Relaxed structures: Fm-3m HfO2(111) on P-3m1 Ge2Sb2Te5(0001)

4 cells of HfO2(111) on 3 of Ge2Sb2Te5(0001), with [1-10] along [1-100]; the film is strained by +3.2% and +3.2% in the plane and −3.4% along its normal. The learned potential PET-MAD placed the film on the substrate, for up to three pairs of terminations. DFT then relaxed up to 6 Å on each side of the interface, with the rest of the substrate held and the rest of the film rigid, and the same atoms of each slab alone.

The strained slab of Fm-3m HfO2(111) alone (28 Hf and 56 O atoms), relaxed in r2SCAN+rVV10:
84
Lattice="0 7.3495 0 -6.3649 -3.6748 0 0 0 32" pbc="T T F"
O -2.579 0.461 6.666
O -4.946 -1.931 6.943
O -5.412 1.798 7.054
O -2.371 3.678 7.109
Hf -4.437 3.587 7.591
Hf -4.253 -0.121 7.688
Hf -1.495 1.745 7.774
Hf -1.021 5.26 7.861
O -0.38 -0.041 8.298
O -0.125 3.451 8.319
O -2.881 -1.435 8.564
O -3.321 1.803 8.619
O -4.484 3.92 9.562
O -4.474 -0.074 9.901
O -1.116 1.768 9.935
O -0.877 5.323 9.915
Hf -3.326 -1.905 10.546
Hf -0.093 3.476 10.516
Hf -0.031 7.271 10.496
Hf -3.243 1.66 10.648
O -2.216 -0.107 11.19
O -2.346 3.606 11.179
O -5.347 -1.952 11.297
O -5.212 1.987 11.265
O -3.249 1.778 12.715
O -0.067 3.616 12.715
O -3.249 5.453 12.715
O -0.067 7.29 12.715
Hf -5.37 -1.895 13.388
Hf -2.187 -0.058 13.388
Hf -5.37 1.78 13.388
Hf -2.187 3.617 13.388
O -4.31 -0.059 14.061
O -1.128 1.778 14.061
O -4.31 3.616 14.061
O -1.128 5.453 14.061
O -5.371 -1.897 15.526
O -2.188 -0.059 15.526
O -5.371 1.778 15.526
O -2.188 3.616 15.526
Hf -4.309 -0.058 16.199
Hf -1.127 1.78 16.199
Hf -4.309 3.617 16.199
Hf -1.127 5.454 16.199
O -3.25 1.778 16.872
O -0.067 3.616 16.872
O -3.25 5.453 16.872
O -0.067 7.29 16.872
O -4.31 -0.059 18.337
O -1.128 1.778 18.337
O -4.31 3.616 18.337
O -1.128 5.453 18.337
Hf -3.248 1.779 19.01
Hf -0.066 3.617 19.01
Hf -3.248 5.454 19.01
Hf -0.066 7.292 19.01
O -5.371 -1.897 19.683
O -2.189 -0.059 19.683
O -5.371 1.778 19.683
O -2.189 3.616 19.683
O -3.249 1.777 21.162
O -0.067 3.614 21.162
O -3.249 5.452 21.162
O -0.067 7.289 21.162
Hf -5.378 -1.896 21.836
Hf -2.195 -0.058 21.836
Hf -5.378 1.779 21.836
Hf -2.195 3.616 21.836
O -4.31 -0.06 22.531
O -1.128 1.777 22.531
O -4.31 3.614 22.531
O -1.128 5.452 22.531
O -5.37 -1.897 23.93
O -2.187 -0.059 23.93
O -5.37 1.778 23.93
O -2.187 3.615 23.93
Hf -4.314 -0.066 24.614
Hf -1.132 1.771 24.614
Hf -4.314 3.609 24.614
Hf -1.132 5.446 24.614
O -3.247 1.779 25.347
O -0.065 3.617 25.347
O -3.247 5.454 25.347
O -0.065 7.292 25.347
